Computed properties of Fr2PbCl4 (I4/mmm)

The starting structure is a guess, made by putting other elements into another crystal's structure, with its cell estimated from like compounds, by learned potentials and a fit to DFT's volumes.

How was it computed?
Our DFT code relaxed the cell in HSE06, with our DFT code's soft PAW datasets, plane waves to 480 eV, Gaussian smearing of 0.02 eV. A copy was also relaxed with r2SCAN (our DFT code), r2SCAN+SOC (our DFT code) and BLYP+SOC (our DFT code).

Computing times, on virtual CPUs of a shared Intel Xeon server
Method | k-points | One run
HSE06 (our DFT code) | 4×4×4 | 1.8 min on 2 CPUs
r2SCAN (our DFT code) | 4×4×4 | 51 s on 1 CPU
BLYP+SOC (our DFT code) | 4×4×4 | 47 s on 2 CPUs
r2SCAN+SOC (our DFT code) | 4×4×4 | 56 s on 2 CPUs
rMS-RPBEl (VASP) | 4×4×4 | not given
HISS (our DFT code) | 3×3×3 | 71 s on 2 CPUs
One run is the wall time to compute the 7-atom cell from scratch, at fixed geometry with those k-points, plus any analysis of its bands, orbitals and charges, which differs between methods. Semilocal runs correct the energies, forces and stresses of HISS (our DFT code) for a coarse k-mesh, and a single run's time leaves them out.

What does the calculation predict?
Property | HSE06 | r2SCAN | r2SCAN+SOC | BLYP+SOC
Band gap (eV) | 3.45 | 3.02 | 2.08 | 1.96
Formation energy (eV/atom) | −1.718 | −1.880 | −1.833 | −1.651
Volume per atom (Å³) | 41.29 | 40.65 | 40.52 | 44.68
Harmonic-mean electron mass (m_e) | n/a | 0.342 | 0.316 | n/a
Harmonic-mean hole mass (m_e) | n/a | 0.38 | 0.34 | n/a
Highest TO phonon at Γ (cm⁻¹) | 187 | 191 | n/a | 170

In HSE06 the gap is direct.

What is known of its stability?
At 0 K, HSE06 finds no imaginary vibration at the zone centre, though PBEsol in the program VASP finds a vibration that is very soft or unstable.

Where are the atoms?
The crystal is tetragonal (I4/mmm). Its primitive cell in extended XYZ format, in Å:
7
Lattice="-5.702 0 0 0 5.702 0 2.851 -2.851 -8.8894" pbc="T T T"
Cl 0 2.851 0
Cl -2.851 0 0
Cl -2.851 2.851 -6.019
Cl 0 0 -2.87
Pb 0 0 0
Fr -2.851 2.851 -2.522
Fr 0 0 -6.368

Pb has 6 Cl at 2.85 to 2.87 Å.